Relaxed structures: P-4m2 AlInP2(100) [zincblende (110)] on I-42d CuGaSe2(110)

2 cells of AlInP2(100) on 1 of CuGaSe2(110), with [01-1] along [1-11]; the film is strained by −1.1% and −2.9% in the plane and +1.7% along its normal. The learned potential PET-MAD placed the film on the substrate, for up to three pairs of terminations. DFT then relaxed up to 6 Å on each side of the interface, with the rest of the substrate held and the rest of the film rigid, and the same atoms of each slab alone.

The interface (10 Al, 12 Cu, 12 Ga, 10 In, 20 P and 24 Se atoms), relaxed in r2SCAN+rVV10:
88
Lattice="6.7912 0 0 -2.1829 6.4309 0 0 0 56" pbc="T T F"
Se 3.39 2.473 6.758
Se -1.146 5.7 7.1
Ga 3.076 0.388 7.679
Cu 5.298 3.41 7.704
Cu 2.5 3.028 8.9
Ga 6.724 0.004 9.098
Se 0.098 2.423 9.113
Se 2.306 5.522 9.108
Se 3.437 2.401 11.044
Ga -1.067 3.226 11.068
Se -1.071 5.647 11.088
Cu 1.205 6.423 11.053
Cu 0 0 13.047
Ga 2.304 3.215 13.047
Se 2.343 5.639 13.032
Se 0.021 2.399 13.062
Ga 3.396 0 15.025
Se 3.435 2.424 15.04
Cu -1.091 3.215 15.025
Se -1.07 5.615 15.009
Ga 0 0 17.003
Se 0.039 2.424 16.987
Cu 2.304 3.215 17.003
Se 2.326 5.615 17.018
Cu 3.396 0 18.98
Se 3.417 2.399 18.965
Ga -1.091 3.215 18.98
Se -1.052 5.639 18.996
Se 2.343 5.639 20.943
Cu 0 0 20.958
Se 0.021 2.399 20.974
Ga 2.304 3.215 20.958
Ga 3.396 0 22.936
Cu -1.091 3.215 22.936
Se -1.07 5.615 22.921
Se 3.435 2.424 22.952
Se 0.035 2.424 24.91
Cu 2.296 3.223 24.903
Se 2.318 5.616 24.928
Ga 4.599 6.426 24.902
Se 3.398 2.393 26.861
Ga 5.665 3.233 26.878
Se -1.057 5.648 26.884
Cu 1.21 6.425 26.898
Se 0.07 2.35 28.86
Ga 2.407 3.233 28.915
Se 2.348 5.635 28.85
Cu -2.14 6.336 28.929
P 3.526 2.316 30.735
P -1.005 5.581 30.674
Al -1.084 3.273 30.879
Al 1.177 6.36 30.858
P -0.075 2.447 32.842
In 2.32 3.195 32.808
In -2.12 6.364 32.771
P 2.248 5.699 32.853
P 3.525 2.325 34.846
Al -1.069 3.187 34.869
P -0.96 5.538 34.857
Al 1.231 6.399 34.873
P -0.072 2.47 36.898
In 2.331 3.179 36.901
P 2.233 5.686 36.898
In -2.156 6.394 36.901
P 3.534 2.31 38.935
Al -1.069 3.177 38.932
P -0.953 5.526 38.935
Al 1.235 6.393 38.932
P -0.072 2.47 40.967
In 2.331 3.179 40.97
P 2.233 5.686 40.967
In -2.156 6.394 40.97
P 3.534 2.31 43.004
Al -1.069 3.177 43.001
P -0.953 5.526 43.004
Al 1.235 6.393 43.001
In 2.314 3.188 45.003
In -2.173 6.403 45.003
P -0.095 2.481 45.051
P 2.21 5.696 45.051
P 3.519 2.329 47.061
Al -1.081 3.192 47.125
P -0.968 5.544 47.061
Al 1.223 6.408 47.125
In 6.477 0.208 48.684
In 1.99 3.423 48.684
P -0.252 2.597 49.264
P 2.053 5.813 49.264

The strained slab of P-4m2 AlInP2(100) [zincblende (110)] alone (10 Al, 10 In and 20 P atoms), relaxed in r2SCAN+rVV10:
40
Lattice="6.7912 0 0 -2.1829 6.4309 0 0 0 32" pbc="T T F"
P 3.43 2.395 6.632
P -1.057 5.61 6.632
Al 3.11 0.191 7.327
Al 5.414 3.407 7.327
In 2.344 3.172 8.814
In -2.143 6.387 8.814
P -0.056 2.459 8.997
P 2.248 5.675 8.997
P 3.508 2.337 10.938
P -0.979 5.553 10.938
Al 5.704 3.197 11.001
Al 1.217 6.412 11.001
P -0.077 2.47 13.002
In 2.326 3.179 13.005
P 2.228 5.686 13.002
In -2.161 6.394 13.005
P 3.529 2.31 15.039
Al -1.075 3.177 15.036
P -0.958 5.526 15.039
Al 1.23 6.393 15.036
P -0.077 2.47 17.071
In 2.326 3.179 17.074
P 2.228 5.686 17.071
In -2.161 6.394 17.074
P 3.529 2.31 19.108
Al -1.075 3.177 19.105
P -0.958 5.526 19.108
Al 1.23 6.393 19.105
In 2.309 3.188 21.107
In 4.613 6.403 21.107
P -0.1 2.481 21.155
P 2.204 5.696 21.155
P 3.514 2.329 23.165
Al 5.705 3.192 23.229
P -0.973 5.544 23.165
Al 1.218 6.407 23.229
In 6.472 0.208 24.788
In 1.985 3.423 24.788
P -0.257 2.597 25.368
P 2.047 5.813 25.368

The interface (10 Al, 12 Cu, 12 Ga, 10 In, 20 P and 24 Se atoms), relaxed in r2SCAN+rVV10:
88
Lattice="6.7912 0 0 -2.1829 6.4309 0 0 0 56" pbc="T T F"
Se 3.39 2.473 6.639
Se -1.146 5.7 6.981
Ga 3.076 0.388 7.559
Cu 5.298 3.41 7.584
Cu 2.5 3.028 8.781
Ga 6.724 0.004 8.978
Se 0.098 2.423 8.993
Se 2.306 5.522 8.989
Se 3.437 2.401 10.925
Ga -1.067 3.226 10.949
Cu 1.205 6.423 10.934
Se -1.071 5.647 10.969
Cu 0 0 12.928
Se 0.021 2.399 12.943
Ga 2.304 3.215 12.928
Se 2.343 5.639 12.912
Ga 3.396 0 14.905
Se 3.435 2.424 14.921
Cu -1.091 3.215 14.905
Se -1.07 5.615 14.89
Ga 0 0 16.883
Se 0.039 2.424 16.868
Cu 2.304 3.215 16.883
Se 2.326 5.615 16.899
Se 3.417 2.399 18.846
Cu 3.396 0 18.861
Ga -1.091 3.215 18.861
Se -1.052 5.639 18.877
Cu 0 0 20.839
Ga 2.304 3.215 20.839
Se 2.343 5.639 20.824
Se 0.021 2.399 20.854
Ga 3.396 0 22.817
Se 3.435 2.424 22.832
Cu -1.091 3.215 22.817
Se -1.07 5.615 22.802
Se 0.044 2.421 24.775
Cu 2.321 3.186 24.822
Se 2.332 5.593 24.782
Ga 4.603 6.427 24.79
Ga 5.677 3.231 26.733
Cu 1.19 6.417 26.701
Se 3.418 2.38 26.802
Se -1.064 5.643 26.789
Se 2.35 5.618 28.624
Se 0.095 2.327 28.658
Ga 2.392 3.243 28.845
Cu 4.631 6.318 28.849
P 3.341 2.444 30.818
P -1.211 5.736 30.767
In 1.171 6.358 30.833
In -1.088 3.284 30.867
P 0.152 2.293 32.81
Al 2.327 3.184 32.842
P 2.47 5.528 32.817
Al -2.118 6.365 32.818
P 3.337 2.451 34.852
In -1.051 3.166 34.853
P -1.151 5.669 34.864
In 1.251 6.375 34.853
P 0.149 2.298 36.885
Al 2.337 3.165 36.883
P 2.454 5.513 36.885
Al -2.15 6.38 36.883
P 3.335 2.458 38.917
In -1.054 3.166 38.92
P -1.152 5.673 38.917
In 1.25 6.382 38.92
P 0.149 2.298 40.954
Al 2.337 3.165 40.951
P 2.454 5.513 40.954
Al -2.15 6.38 40.951
P 3.335 2.458 42.986
In -1.054 3.166 42.989
P -1.152 5.673 42.986
In 1.25 6.382 42.989
Al 2.325 3.184 44.989
Al -2.162 6.4 44.989
P 0.129 2.325 45.055
P 2.433 5.54 45.055
P 3.357 2.446 46.993
P -1.131 5.662 46.993
In -1.034 3.159 47.179
In 1.27 6.374 47.179
Al 6.524 0.177 48.666
Al 2.037 3.392 48.666
P 0.056 2.378 49.361
P 2.36 5.594 49.361

The strained slab of P-4m2 AlInP2(100) [zincblende (110)] alone (10 Al, 10 In and 20 P atoms), relaxed in r2SCAN+rVV10:
40
Lattice="6.7912 0 0 -2.1829 6.4309 0 0 0 32" pbc="T T F"
P 3.161 2.575 6.622
P -1.327 5.791 6.623
In 3.109 0.179 7.188
In 5.414 3.394 7.188
P 0.141 2.306 8.827
Al 2.34 3.163 8.761
P 2.445 5.521 8.827
Al -2.147 6.378 8.762
P 3.313 2.466 10.844
P -1.174 5.681 10.844
In -1.068 3.172 10.88
In 1.236 6.388 10.881
P 0.149 2.298 12.894
Al 2.337 3.165 12.891
P 2.454 5.513 12.894
Al -2.15 6.38 12.891
P 3.335 2.458 14.926
In -1.054 3.166 14.929
P -1.152 5.673 14.926
In 1.25 6.382 14.929
P 0.149 2.298 16.963
Al 2.337 3.165 16.96
P 2.454 5.513 16.963
Al -2.15 6.38 16.96
P 3.335 2.458 18.995
In -1.054 3.166 18.998
P -1.152 5.673 18.995
In 1.25 6.382 18.998
Al 2.325 3.184 20.997
Al -2.162 6.4 20.997
P 0.129 2.325 21.064
P 2.433 5.54 21.064
P 3.357 2.446 23.002
P -1.131 5.662 23.002
In -1.034 3.159 23.188
In 1.27 6.374 23.188
Al 6.524 0.177 24.675
Al 2.037 3.392 24.675
P 0.056 2.378 25.37
P 2.36 5.594 25.37
